Relaxed structures: P-3m1 Mg3Sb2(10-11) on P63/mmc Li3As(10-11)

2 cells of Mg3Sb2(10-11) on 2 of Li3As(10-11), with [2-1-1-3] along [1-210]; the film is strained by +2.6% and −2.6% in the plane and +0.5% along its normal. The learned potential PET-MAD placed the film on the substrate, for up to three pairs of terminations. DFT then relaxed up to 6 Å on each side of the interface, with the rest of the substrate held and the rest of the film rigid, and the same atoms of each slab alone.

The interface (28 As, 84 Li, 42 Mg and 28 Sb atoms), relaxed in r2SCAN+rVV10:
182
Lattice="-8.6899 0 0 -2.1725 -8.6134 0 0 0 60.48" pbc="T T F"
Li -6.5 -6.476 6.921
Li -2.155 -6.476 6.921
Li -8.688 -3.841 6.981
Li -4.343 -3.841 6.981
Li -6.516 -1.463 7.253
Li -2.171 -1.463 7.253
As -8.688 -0.142 7.842
As -4.343 -0.142 7.842
As -6.515 -4.132 8.158
As -2.17 -4.132 8.158
Li -8.689 -8.063 8.837
Li -4.344 -8.063 8.837
Li -8.688 -2.302 9.035
Li -4.343 -2.302 9.035
Li -6.519 -6.464 9.521
Li -2.174 -6.464 9.521
Li -8.692 -4.761 9.796
Li -4.347 -4.761 9.796
Li -6.518 -3.113 10.542
Li -2.173 -3.113 10.542
Li -8.688 -0.129 10.549
Li -4.344 -0.129 10.549
As -8.689 -6.991 11.116
As -4.344 -6.991 11.116
As -8.69 -2.468 11.652
As -4.345 -2.468 11.652
Li -6.517 -6.477 12.199
Li -2.172 -6.477 12.199
Li -6.517 -0.741 12.203
Li -2.172 -0.741 12.203
Li -8.69 -4.773 12.767
Li -4.345 -4.773 12.767
Li -6.517 -3.051 13.325
Li -2.172 -3.051 13.325
Li -8.69 -7.084 13.889
Li -4.345 -7.084 13.889
Li -8.69 -1.348 13.892
Li -4.345 -1.348 13.892
As -6.517 -5.381 14.456
As -2.172 -5.381 14.456
As -6.517 -0.8 15.02
As -2.172 -0.8 15.02
Li -6.517 -7.71 15.587
Li -2.172 -7.71 15.587
Li -8.69 -4.833 15.584
Li -4.345 -4.833 15.584
Li -6.517 -3.13 16.151
Li -2.172 -3.13 16.151
Li -8.69 -1.408 16.71
Li -4.345 -1.408 16.71
Li -8.69 -8.318 17.277
Li -4.345 -8.318 17.277
Li -6.517 -5.44 17.274
Li -2.172 -5.44 17.274
As -8.69 -3.737 17.841
As -4.345 -3.737 17.841
As -6.517 -7.77 18.405
As -2.172 -7.77 18.405
Li -8.69 -6.066 18.972
Li -4.345 -6.066 18.972
Li -6.517 -3.189 18.969
Li -2.172 -3.189 18.969
Li -8.69 -1.486 19.536
Li -4.345 -1.486 19.536
Li -8.69 -8.377 20.094
Li -4.345 -8.377 20.094
Li -6.517 -6.674 20.661
Li -2.172 -6.674 20.661
Li -8.69 -3.796 20.658
Li -4.345 -3.796 20.658
As -6.517 -2.093 21.226
As -2.172 -2.093 21.226
As -8.69 -6.126 21.79
As -4.345 -6.126 21.79
Li -6.517 -4.423 22.357
Li -2.172 -4.423 22.357
Li -8.69 -1.545 22.354
Li -4.345 -1.545 22.354
Li -8.69 -8.455 22.921
Li -4.345 -8.455 22.921
Li -6.517 -6.733 23.479
Li -2.172 -6.733 23.479
Li -8.69 -5.03 24.046
Li -4.345 -5.03 24.046
Li -6.517 -2.153 24.043
Li -2.172 -2.153 24.043
As -4.384 -0.485 24.631
As -8.703 -0.404 24.596
As -6.515 -4.512 25.164
As -2.172 -4.479 25.158
Li -4.379 -8.323 25.602
Li -4.337 -2.876 25.707
Li -8.652 -2.692 25.74
Li -8.722 -8.596 25.862
Li -2.163 -6.774 26.284
Li -6.597 -6.829 26.448
Li -8.705 -5.041 26.655
Li -4.337 -5.147 26.844
Li -3.977 -0.76 27.278
Li -0.197 -0.406 27.4
Li -6.454 -3.494 27.469
Li -2.108 -3.51 27.521
As -4.539 -7.497 27.959
As -8.901 -7.24 28.068
As -8.597 -2.662 28.345
As -4.279 -2.963 28.546
Li -6.361 -1.193 28.889
Li -2.536 -6.872 29.154
Li -8.438 -4.946 29.208
Li -2.076 -1.422 29.339
Li -6.666 -7.482 29.361
Li -4.781 -5.392 29.562
Mg -9.042 -7.042 30.818
Mg -7.988 -2.554 30.858
Mg -4.125 -3.094 31.193
Sb -6.942 -5.211 31.503
Sb -5.836 -0.804 31.688
Sb -2.901 -6.141 31.837
Mg -5.33 -7.8 32.317
Sb -1.727 -1.84 32.255
Mg -9.614 -4.485 32.92
Mg -10.609 -8.611 32.999
Mg -6.618 -5.165 34.299
Mg -5.517 -0.919 34.442
Sb -5.633 -7.704 35.15
Sb -4.559 -3.464 35.124
Mg -1.97 -1.873 35.294
Mg -3.076 -6.056 35.578
Sb -9.136 -4.536 35.706
Sb -8.063 -0.203 35.782
Mg -8.171 -7.071 36.517
Mg -7.085 -2.764 36.517
Mg -5.293 -7.821 37.889
Mg -4.207 -3.514 37.889
Sb -3.216 -6.049 38.58
Sb -2.13 -1.742 38.58
Mg -9.319 -4.465 38.944
Mg -8.233 -0.159 38.944
Sb -7.82 -7.188 39.304
Sb -6.734 -2.881 39.304
Mg -5.746 -5.415 39.996
Mg -4.659 -1.108 39.996
Mg -2.868 -6.165 41.369
Mg -1.781 -1.858 41.369
Sb -9.481 -4.393 42.06
Sb -8.394 -0.086 42.06
Mg -7.98 -7.116 42.424
Mg -6.894 -2.81 42.424
Sb -5.395 -5.532 42.783
Sb -4.309 -1.226 42.783
Mg -4.407 -8.066 43.476
Mg -3.32 -3.759 43.476
Mg -9.132 -4.509 44.849
Mg -8.046 -0.202 44.849
Sb -8.142 -7.044 45.54
Sb -7.055 -2.737 45.54
Mg -5.555 -5.46 45.903
Mg -4.469 -1.154 45.903
Sb -4.056 -8.183 46.263
Sb -2.97 -3.877 46.263
Mg -1.981 -6.41 46.956
Mg -0.895 -2.103 46.956
Mg -7.793 -7.16 48.328
Mg -6.707 -2.853 48.328
Sb -5.716 -5.388 49.019
Sb -4.63 -1.081 49.019
Mg -4.256 -8.093 49.523
Mg -3.169 -3.786 49.523
Sb -10.305 -6.513 49.718
Sb -9.219 -2.206 49.718
Mg -8.2 -4.754 50.468
Mg -7.114 -0.447 50.468
Mg -5.301 -5.536 51.788
Mg -4.215 -1.229 51.788
Mg -1.859 -6.432 52.6
Mg -0.772 -2.125 52.6
Sb -4.376 -8.06 52.671
Sb -3.29 -3.753 52.671
Sb -7.958 -4.856 53.287
Sb -6.872 -0.549 53.287
Mg -6.958 -7.398 53.683
Mg -5.872 -3.092 53.683

The slab of P63/mmc Li3As(10-11) alone (28 As and 84 Li atoms), relaxed in r2SCAN+rVV10:
112
Lattice="-8.6899 0 0 -2.1725 -8.6134 0 0 0 35.84" pbc="T T F"
Li -6.5 -6.476 6.721
Li -2.155 -6.476 6.721
Li -8.688 -3.841 6.781
Li -4.343 -3.841 6.781
Li -6.516 -1.463 7.053
Li -2.171 -1.463 7.053
As -8.688 -0.142 7.642
As -4.343 -0.142 7.642
As -6.515 -4.132 7.958
As -2.17 -4.132 7.958
Li -8.689 -8.063 8.637
Li -4.344 -8.063 8.637
Li -8.688 -2.302 8.836
Li -4.343 -2.302 8.836
Li -6.519 -6.464 9.322
Li -2.174 -6.464 9.322
Li -8.692 -4.761 9.596
Li -4.347 -4.761 9.596
Li -6.518 -3.113 10.342
Li -2.173 -3.113 10.342
Li -8.688 -0.129 10.349
Li -4.344 -0.129 10.349
As -8.689 -6.991 10.916
As -4.344 -6.991 10.916
As -8.69 -2.468 11.452
As -4.345 -2.468 11.452
Li -6.517 -6.477 12
Li -2.172 -6.477 12
Li -6.517 -0.741 12.003
Li -2.172 -0.741 12.003
Li -8.69 -4.773 12.567
Li -4.345 -4.773 12.567
Li -6.517 -3.051 13.125
Li -2.172 -3.051 13.125
Li -8.69 -7.084 13.689
Li -4.345 -7.084 13.689
Li -8.69 -1.348 13.692
Li -4.345 -1.348 13.692
As -6.517 -5.381 14.256
As -2.172 -5.381 14.256
As -6.517 -0.8 14.82
As -2.172 -0.8 14.82
Li -6.517 -7.71 15.388
Li -2.172 -7.71 15.388
Li -8.69 -4.833 15.385
Li -4.345 -4.833 15.385
Li -6.517 -3.13 15.952
Li -2.172 -3.13 15.952
Li -8.69 -1.408 16.51
Li -4.345 -1.408 16.51
Li -8.69 -8.318 17.077
Li -4.345 -8.318 17.077
Li -6.517 -5.44 17.074
Li -2.172 -5.44 17.074
As -8.69 -3.737 17.641
As -4.345 -3.737 17.641
As -6.517 -7.77 18.205
As -2.172 -7.77 18.205
Li -8.69 -6.066 18.772
Li -4.345 -6.066 18.772
Li -6.517 -3.189 18.769
Li -2.172 -3.189 18.769
Li -8.69 -1.486 19.336
Li -4.345 -1.486 19.336
Li -8.69 -8.377 19.895
Li -4.345 -8.377 19.895
Li -6.517 -6.674 20.462
Li -2.172 -6.674 20.462
Li -8.69 -3.796 20.459
Li -4.345 -3.796 20.459
As -6.517 -2.093 21.026
As -2.172 -2.093 21.026
As -8.69 -6.126 21.59
As -4.345 -6.126 21.59
Li -6.517 -4.423 22.157
Li -2.172 -4.423 22.157
Li -8.69 -1.545 22.154
Li -4.345 -1.545 22.154
Li -8.69 -8.455 22.721
Li -4.345 -8.455 22.721
Li -6.517 -6.733 23.279
Li -2.172 -6.733 23.279
Li -8.69 -5.03 23.846
Li -4.345 -5.03 23.846
Li -6.517 -2.153 23.843
Li -2.172 -2.153 23.843
As -8.692 -0.43 24.403
As -4.348 -0.429 24.406
As -6.517 -4.51 24.955
As -2.172 -4.512 24.952
Li -8.694 -8.417 25.536
Li -4.347 -8.373 25.503
Li -8.679 -2.77 25.527
Li -4.349 -2.77 25.531
Li -6.527 -6.74 26.285
Li -2.164 -6.734 26.297
Li -8.691 -5.045 26.537
Li -4.346 -5.049 26.536
Li -8.737 -0.605 27.03
Li -4.319 -0.604 27.043
Li -2.17 -3.447 27.237
Li -6.518 -3.474 27.261
As -8.687 -7.36 27.908
As -4.339 -7.376 27.901
As -4.344 -2.761 28.25
As -8.689 -2.748 28.254
Li -6.512 -1.421 28.8
Li -2.178 -1.443 28.836
Li -2.165 -7.686 29.1
Li -6.513 -7.626 29.094
Li -4.312 -5.059 29.133
Li -8.705 -5.046 29.139

The strained slab of P-3m1 Mg3Sb2(10-11) alone (42 Mg and 28 Sb atoms), relaxed in r2SCAN+rVV10:
70
Lattice="-8.6899 0 0 -2.1725 -8.6134 0 0 0 35.84" pbc="T T F"
Mg -8.996 -6.844 6.647
Mg -7.91 -2.537 6.647
Sb -6.911 -5.084 7.04
Sb -5.824 -0.777 7.04
Sb -2.88 -6.178 7.642
Sb -1.794 -1.872 7.642
Mg -5.399 -7.819 7.746
Mg -4.313 -3.512 7.746
Mg -9.577 -4.393 8.553
Mg -8.491 -0.086 8.553
Mg -6.677 -5.175 9.857
Mg -5.591 -0.869 9.857
Sb -5.667 -7.725 10.618
Sb -4.58 -3.418 10.618
Mg -3.012 -6.145 10.814
Mg -1.926 -1.838 10.814
Sb -9.152 -4.527 11.322
Sb -8.066 -0.221 11.322
Mg -8.166 -7.077 12.002
Mg -7.08 -2.77 12.002
Mg -5.288 -7.827 13.375
Mg -4.202 -3.52 13.375
Sb -3.211 -6.055 14.066
Sb -2.125 -1.748 14.066
Mg -9.315 -4.471 14.43
Mg -8.228 -0.165 14.43
Sb -7.816 -7.194 14.789
Sb -6.73 -2.888 14.789
Mg -5.741 -5.421 15.482
Mg -4.655 -1.114 15.482
Mg -2.863 -6.171 16.855
Mg -1.777 -1.864 16.855
Sb -9.476 -4.399 17.546
Sb -8.39 -0.092 17.546
Mg -7.976 -7.122 17.909
Mg -6.889 -2.816 17.909
Sb -5.39 -5.538 18.269
Sb -4.304 -1.232 18.269
Mg -4.402 -8.072 18.962
Mg -3.316 -3.765 18.962
Mg -9.128 -4.515 20.334
Mg -8.041 -0.208 20.334
Sb -8.137 -7.05 21.025
Sb -7.051 -2.743 21.025
Mg -5.55 -5.466 21.389
Mg -4.464 -1.16 21.389
Sb -4.051 -8.189 21.749
Sb -2.965 -3.882 21.749
Mg -1.977 -6.416 22.441
Mg -0.89 -2.109 22.441
Mg -7.788 -7.166 23.814
Mg -6.702 -2.859 23.814
Sb -5.712 -5.394 24.505
Sb -4.625 -1.087 24.505
Mg -4.251 -8.099 25.009
Mg -3.165 -3.792 25.009
Sb -10.3 -6.519 25.203
Sb -9.214 -2.212 25.203
Mg -8.195 -4.76 25.953
Mg -7.109 -0.453 25.953
Mg -5.296 -5.542 27.274
Mg -4.21 -1.235 27.274
Mg -1.854 -6.438 28.086
Mg -0.768 -2.131 28.086
Sb -4.371 -8.066 28.156
Sb -3.285 -3.759 28.156
Sb -7.953 -4.862 28.773
Sb -6.867 -0.555 28.773
Mg -6.954 -7.404 29.168
Mg -5.868 -3.098 29.168

The interface (28 As, 84 Li, 42 Mg and 28 Sb atoms), relaxed in r2SCAN+rVV10:
182
Lattice="-8.6899 0 0 -2.1725 -8.6134 0 0 0 60.48" pbc="T T F"
Li -8.691 -7.836 6.832
Li -4.346 -7.836 6.832
Li -8.683 -4.358 7.392
Li -4.338 -4.358 7.392
Li -6.516 -1.826 7.443
Li -2.171 -1.826 7.443
As -8.688 -0.163 7.882
As -4.343 -0.163 7.882
As -6.511 -4.068 8.55
As -2.166 -4.068 8.55
Li -8.687 -2.373 9.202
Li -4.342 -2.373 9.202
Li -8.691 -8.478 9.3
Li -4.346 -8.478 9.3
Li -6.517 -6.51 9.31
Li -2.172 -6.51 9.31
Li -8.69 -4.772 10.169
Li -4.345 -4.772 10.169
Li -6.515 -3.068 10.826
Li -2.17 -3.068 10.826
Li -8.69 -0.054 10.866
Li -4.345 -0.054 10.866
As -8.689 -7.066 11.335
As -4.344 -7.066 11.335
As -8.687 -2.446 11.9
As -4.342 -2.446 11.9
Li -6.517 -6.477 12.437
Li -2.172 -6.477 12.437
Li -6.517 -0.741 12.44
Li -2.172 -0.741 12.44
Li -8.69 -4.773 13.004
Li -4.345 -4.773 13.004
Li -6.517 -3.051 13.562
Li -2.172 -3.051 13.562
Li -8.69 -7.084 14.126
Li -4.345 -7.084 14.126
Li -8.69 -1.348 14.129
Li -4.345 -1.348 14.129
As -6.517 -5.381 14.693
As -2.172 -5.381 14.693
As -6.517 -0.8 15.257
As -2.172 -0.8 15.257
Li -6.517 -7.71 15.825
Li -2.172 -7.71 15.825
Li -8.69 -4.833 15.822
Li -4.345 -4.833 15.822
Li -6.517 -3.13 16.389
Li -2.172 -3.13 16.389
Li -8.69 -1.408 16.947
Li -4.345 -1.408 16.947
Li -8.69 -8.318 17.514
Li -4.345 -8.318 17.514
Li -6.517 -5.44 17.511
Li -2.172 -5.44 17.511
As -8.69 -3.737 18.078
As -4.345 -3.737 18.078
As -6.517 -7.77 18.642
As -2.172 -7.77 18.642
Li -8.69 -6.066 19.209
Li -4.345 -6.066 19.209
Li -6.517 -3.189 19.206
Li -2.172 -3.189 19.206
Li -8.69 -1.486 19.774
Li -4.345 -1.486 19.774
Li -8.69 -8.377 20.332
Li -4.345 -8.377 20.332
Li -6.517 -6.674 20.899
Li -2.172 -6.674 20.899
Li -8.69 -3.796 20.896
Li -4.345 -3.796 20.896
As -6.517 -2.093 21.463
As -2.172 -2.093 21.463
As -8.69 -6.126 22.027
As -4.345 -6.126 22.027
Li -6.517 -4.423 22.594
Li -2.172 -4.423 22.594
Li -8.69 -1.545 22.591
Li -4.345 -1.545 22.591
Li -8.69 -8.455 23.158
Li -4.345 -8.455 23.158
Li -6.517 -6.733 23.716
Li -2.172 -6.733 23.716
Li -8.69 -5.03 24.284
Li -4.345 -5.03 24.284
Li -6.517 -2.153 24.28
Li -2.172 -2.153 24.28
As -8.773 -0.448 24.821
As -4.398 -0.425 24.89
As -6.491 -4.471 25.378
As -2.175 -4.532 25.405
Li -8.512 -2.773 25.943
Li -4.393 -8.402 26.024
Li -4.434 -2.747 25.954
Li -6.653 -0.145 26.105
Li -2.114 -6.957 26.42
Li -6.581 -6.715 26.586
Li -4.216 -5.033 27.019
Li -8.802 -5.078 27.157
Li -2.114 -2.957 27.334
Li -4.353 -0.411 27.594
Li -6.381 -3.736 27.787
As -8.919 -7.513 28.285
Li -0.346 -0.378 28.301
As -4.598 -7.146 28.386
As -8.568 -2.899 28.47
As -4.193 -2.679 28.753
Li -2.27 -6.046 28.955
Li -6.434 -1.461 29.139
Li -6.869 -6.831 29.638
Li -1.986 -3.008 29.846
Li -4.564 -4.862 29.946
Li -3.055 -0.53 29.909
Mg -9.634 -7.801 30.807
Mg -8.301 -3.674 30.827
Sb -1.973 -5.245 31.672
Sb -0.854 -1.023 31.687
Sb -7.148 -8.516 32.189
Mg -3.714 -2.602 32.165
Mg -4.391 -7.058 32.258
Sb -6.047 -4.371 32.327
Mg -7.01 -1.719 33.017
Mg -8.154 -6.037 33.103
Mg -2.344 -5.193 34.446
Mg -1.218 -0.922 34.44
Sb -4.39 -6.982 35.189
Sb -3.324 -2.654 35.157
Mg -7.001 -8.577 35.372
Mg -5.934 -4.302 35.438
Sb -7.398 -1.581 35.818
Sb -8.524 -5.884 35.862
Mg -10.574 -7.64 36.562
Mg -9.488 -3.333 36.562
Mg -4.762 -6.89 37.934
Mg -3.676 -2.583 37.934
Sb -5.753 -4.355 38.625
Sb -4.666 -0.048 38.625
Mg -8.339 -5.938 38.989
Mg -7.253 -1.632 38.989
Sb -2.235 -7.522 39.349
Sb -1.148 -3.216 39.349
Mg -3.223 -4.989 40.041
Mg -2.137 -0.683 40.041
Mg -7.187 -8.546 41.414
Mg -6.101 -4.239 41.414
Sb -8.178 -6.011 42.105
Sb -7.092 -1.704 42.105
Mg -2.075 -7.594 42.468
Mg -0.988 -3.288 42.468
Sb -3.574 -4.872 42.828
Sb -2.487 -0.565 42.828
Mg -5.648 -6.645 43.521
Mg -4.562 -2.338 43.521
Mg -8.526 -5.895 44.893
Mg -7.44 -1.588 44.893
Sb -10.603 -7.667 45.584
Sb -9.517 -3.36 45.584
Mg -3.414 -4.943 45.948
Mg -2.328 -0.637 45.948
Sb -5.999 -6.527 46.308
Sb -4.913 -2.221 46.308
Mg -8.074 -8.301 47
Mg -6.987 -3.994 47
Mg -2.262 -7.551 48.373
Mg -1.176 -3.244 48.373
Sb -3.252 -5.016 49.064
Sb -2.166 -0.709 49.064
Mg -5.799 -6.618 49.568
Mg -4.713 -2.311 49.568
Sb -8.44 -8.198 49.763
Sb -7.354 -3.891 49.763
Mg -9.458 -5.65 50.513
Mg -8.372 -1.344 50.513
Mg -3.667 -4.868 51.833
Mg -2.581 -0.562 51.833
Mg -8.196 -8.279 52.645
Mg -7.11 -3.972 52.645
Sb -5.679 -6.651 52.715
Sb -4.593 -2.344 52.715
Sb -9.701 -5.548 53.332
Sb -8.614 -1.242 53.332
Mg -3.096 -7.312 53.728
Mg -2.01 -3.006 53.728

The slab of P63/mmc Li3As(10-11) alone (28 As and 84 Li atoms), relaxed in r2SCAN+rVV10:
112
Lattice="-8.6899 0 0 -2.1725 -8.6134 0 0 0 38.4" pbc="T T F"
Li -8.691 -7.836 7.684
Li -4.346 -7.836 7.684
Li -8.683 -4.358 8.244
Li -4.338 -4.358 8.244
Li -6.516 -1.826 8.296
Li -2.171 -1.826 8.296
As -8.688 -0.163 8.734
As -4.343 -0.163 8.734
As -6.511 -4.068 9.403
As -2.166 -4.068 9.403
Li -8.687 -2.373 10.055
Li -4.342 -2.373 10.055
Li -8.691 -8.478 10.153
Li -4.346 -8.478 10.153
Li -6.517 -6.51 10.163
Li -2.172 -6.51 10.163
Li -8.69 -4.772 11.022
Li -4.345 -4.772 11.022
Li -6.515 -3.068 11.679
Li -2.17 -3.068 11.679
Li -8.69 -0.054 11.719
Li -4.345 -0.054 11.719
As -8.689 -7.066 12.188
As -4.344 -7.066 12.188
As -8.687 -2.446 12.753
As -4.342 -2.446 12.753
Li -6.517 -6.477 13.29
Li -2.172 -6.477 13.29
Li -6.517 -0.741 13.293
Li -2.172 -0.741 13.293
Li -8.69 -4.773 13.857
Li -4.345 -4.773 13.857
Li -6.517 -3.051 14.415
Li -2.172 -3.051 14.415
Li -8.69 -7.084 14.979
Li -4.345 -7.084 14.979
Li -8.69 -1.348 14.982
Li -4.345 -1.348 14.982
As -6.517 -5.381 15.546
As -2.172 -5.381 15.546
As -6.517 -0.8 16.11
As -2.172 -0.8 16.11
Li -6.517 -7.71 16.677
Li -2.172 -7.71 16.677
Li -8.69 -4.833 16.674
Li -4.345 -4.833 16.674
Li -6.517 -3.13 17.241
Li -2.172 -3.13 17.241
Li -8.69 -1.408 17.8
Li -4.345 -1.408 17.8
Li -8.69 -8.318 18.367
Li -4.345 -8.318 18.367
Li -6.517 -5.44 18.364
Li -2.172 -5.44 18.364
As -8.69 -3.737 18.931
As -4.345 -3.737 18.931
As -6.517 -7.77 19.495
As -2.172 -7.77 19.495
Li -8.69 -6.066 20.062
Li -4.345 -6.066 20.062
Li -6.517 -3.189 20.059
Li -2.172 -3.189 20.059
Li -8.69 -1.486 20.626
Li -4.345 -1.486 20.626
Li -8.69 -8.377 21.184
Li -4.345 -8.377 21.184
Li -8.69 -3.796 21.748
Li -4.345 -3.796 21.748
Li -6.517 -6.674 21.752
Li -2.172 -6.674 21.752
As -6.517 -2.093 22.316
As -2.172 -2.093 22.316
As -8.69 -6.126 22.88
As -4.345 -6.126 22.88
Li -6.517 -4.423 23.447
Li -2.172 -4.423 23.447
Li -8.69 -1.545 23.444
Li -4.345 -1.545 23.444
Li -8.69 -8.455 24.011
Li -4.345 -8.455 24.011
Li -6.517 -6.733 24.569
Li -2.172 -6.733 24.569
Li -8.69 -5.03 25.136
Li -4.345 -5.03 25.136
Li -6.517 -2.153 25.133
Li -2.172 -2.153 25.133
As -8.721 -0.44 25.688
As -4.333 -0.439 25.695
As -2.176 -4.496 26.226
As -6.503 -4.458 26.27
Li -8.69 -8.405 26.702
Li -8.63 -2.862 26.804
Li -4.414 -2.784 26.76
Li -4.369 -8.399 26.867
Li -2.135 -6.793 27.43
Li -6.59 -6.695 27.536
Li -4.229 -5.018 27.872
Li -2.169 -3.062 28.228
Li -8.838 -5.049 28.341
Li -8.499 -0.62 28.305
Li -4.502 -0.565 28.378
Li -6.532 -3.413 28.587
As -8.759 -7.565 29.045
As -4.472 -7.239 29.213
As -8.766 -2.709 29.592
As -4.251 -2.757 29.654
Li -2.156 -1.059 29.982
Li -2.193 -7.33 30.25
Li -6.579 -1.393 30.221
Li -6.718 -7.379 30.347
Li -4.785 -5.024 30.425
Li -2.051 -3.593 30.739

The interface (28 As, 84 Li, 42 Mg and 28 Sb atoms), relaxed in r2SCAN+rVV10:
182
Lattice="-8.6899 0 0 -2.1725 -8.6134 0 0 0 64" pbc="T T F"
Li -8.687 -4.78 7.46
Li -4.342 -4.78 7.46
As -6.513 -4.117 8.591
As -2.168 -4.117 8.591
Li -8.689 -2.62 9.027
Li -4.344 -2.62 9.027
Li -6.515 -6.357 9.728
Li -2.171 -6.357 9.728
Li -8.689 -4.775 10.251
Li -4.344 -4.775 10.251
Li -6.517 -2.983 10.785
Li -2.172 -2.983 10.785
Li -8.689 -0.066 11.079
Li -4.345 -0.066 11.079
As -8.688 -7.124 11.293
As -4.343 -7.124 11.293
As -8.69 -2.446 11.913
As -4.345 -2.446 11.913
Li -6.516 -6.436 12.457
Li -2.171 -6.436 12.457
Li -6.515 -0.774 12.502
Li -2.17 -0.774 12.502
Li -8.691 -4.764 13.054
Li -4.346 -4.764 13.054
Li -6.518 -3.05 13.594
Li -2.173 -3.05 13.594
Li -8.69 -7.084 14.138
Li -4.345 -7.084 14.138
Li -8.69 -1.348 14.141
Li -4.345 -1.348 14.141
As -6.517 -5.381 14.705
As -2.172 -5.381 14.705
As -6.517 -0.8 15.269
As -2.172 -0.8 15.269
Li -6.517 -7.71 15.836
Li -2.172 -7.71 15.836
Li -8.69 -4.833 15.833
Li -4.345 -4.833 15.833
Li -6.517 -3.13 16.4
Li -2.172 -3.13 16.4
Li -8.69 -1.408 16.959
Li -4.345 -1.408 16.959
Li -8.69 -8.318 17.526
Li -4.345 -8.318 17.526
Li -6.517 -5.44 17.523
Li -2.172 -5.44 17.523
As -8.69 -3.737 18.09
As -4.345 -3.737 18.09
As -6.517 -7.77 18.654
As -2.172 -7.77 18.654
Li -8.69 -6.066 19.221
Li -4.345 -6.066 19.221
Li -6.517 -3.189 19.218
Li -2.172 -3.189 19.218
Li -8.69 -1.486 19.785
Li -4.345 -1.486 19.785
Li -8.69 -8.377 20.343
Li -4.345 -8.377 20.343
Li -6.517 -6.674 20.91
Li -2.172 -6.674 20.91
Li -8.69 -3.796 20.907
Li -4.345 -3.796 20.907
As -6.517 -2.093 21.475
As -2.172 -2.093 21.475
As -8.69 -6.126 22.039
As -4.345 -6.126 22.039
Li -6.517 -4.423 22.606
Li -2.172 -4.423 22.606
Li -8.69 -1.545 22.603
Li -4.345 -1.545 22.603
Li -8.69 -8.455 23.17
Li -4.345 -8.455 23.17
Li -6.517 -6.733 23.728
Li -2.172 -6.733 23.728
Li -8.69 -5.03 24.295
Li -4.345 -5.03 24.295
Li -6.517 -2.153 24.292
Li -2.172 -2.153 24.292
As -8.69 -0.449 24.859
As -4.345 -0.449 24.859
As -6.517 -4.482 25.424
As -2.172 -4.482 25.424
Li -8.69 -8.515 25.988
Li -4.345 -8.515 25.988
Li -8.69 -2.779 25.991
Li -4.345 -2.779 25.991
Li -6.501 -6.798 26.623
Li -2.19 -6.801 26.625
Li -8.684 -5.133 27.042
Li -4.351 -5.081 27.112
Li -6.536 -3.327 27.633
Li -8.687 -0.506 27.635
Li -4.352 -0.495 27.602
Li -2.155 -3.361 27.656
As -8.692 -7.435 28.203
As -4.351 -7.424 28.193
As -4.351 -2.772 28.833
As -8.683 -2.774 28.981
Li -6.5 -1.11 29.241
Li -2.197 -1.089 29.222
Li -2.189 -7.148 29.547
Li -6.511 -7.139 29.575
Li -8.738 -5.361 29.765
Li -4.335 -5.364 29.88
Li -6.409 -3.557 30.201
Li -2.273 -3.473 30.233
As -2.214 -5.561 31.469
As -6.513 -5.595 31.572
Li -8.562 -3.94 31.865
Li -8.729 -6.917 31.983
Li -4.445 -7.035 32.187
Li -4.378 -4.295 32.437
Mg -0.402 -0.669 33.841
Mg -1.727 -5.075 33.941
Mg -6.658 -5.845 34.223
Sb -8.265 -3.21 34.499
Sb -3.053 -0.016 34.519
Sb -9.221 -7.606 34.595
Sb -4.196 -4.304 35.229
Mg -5.614 -1.578 35.172
Mg -2.151 -2.429 35.831
Mg -3.399 -6.955 35.918
Mg -9.013 -7.634 37.349
Mg -7.932 -3.371 37.279
Sb -6.941 -5.901 38.041
Sb -5.844 -1.582 38.061
Mg -4.35 -4.296 38.268
Mg -5.494 -8.543 38.554
Sb -2.868 -6.996 38.687
Sb -1.761 -2.655 38.65
Mg -9.484 -5.221 39.442
Mg -8.398 -0.914 39.442
Mg -6.606 -5.971 40.815
Mg -5.52 -1.664 40.815
Sb -5.616 -8.506 41.506
Sb -4.529 -4.199 41.506
Mg -3.029 -6.922 41.869
Mg -1.943 -2.616 41.869
Sb -9.134 -5.338 42.229
Sb -8.048 -1.032 42.229
Mg -8.145 -7.871 42.922
Mg -7.059 -3.565 42.922
Mg -4.181 -4.315 44.294
Mg -3.095 -0.008 44.294
Sb -3.19 -6.85 44.985
Sb -2.104 -2.543 44.985
Mg -9.294 -5.266 45.349
Mg -8.207 -0.96 45.349
Sb -7.795 -7.989 45.709
Sb -6.708 -3.682 45.709
Mg -5.72 -6.215 46.401
Mg -4.634 -1.909 46.401
Mg -2.842 -6.966 47.774
Mg -1.756 -2.659 47.774
Sb -9.455 -5.194 48.465
Sb -8.369 -0.887 48.465
Mg -7.955 -7.917 48.828
Mg -6.868 -3.611 48.828
Sb -5.37 -6.333 49.188
Sb -4.283 -2.027 49.188
Mg -3.295 -4.56 49.881
Mg -2.208 -0.253 49.881
Mg -9.107 -5.31 51.253
Mg -8.02 -1.003 51.253
Sb -8.116 -7.845 51.944
Sb -7.03 -3.538 51.944
Mg -5.569 -6.243 52.449
Mg -4.483 -1.936 52.449
Sb -2.929 -4.663 52.643
Sb -1.842 -0.356 52.643
Mg -1.91 -7.21 53.393
Mg -0.824 -2.904 53.393
Mg -7.701 -7.992 54.713
Mg -6.614 -3.686 54.713
Mg -3.172 -4.582 55.526
Mg -2.086 -0.275 55.526
Sb -5.689 -6.21 55.596
Sb -4.603 -1.903 55.596
Sb -10.358 -7.312 56.212
Sb -9.271 -3.006 56.212
Mg -8.272 -5.548 56.608
Mg -7.186 -1.242 56.608
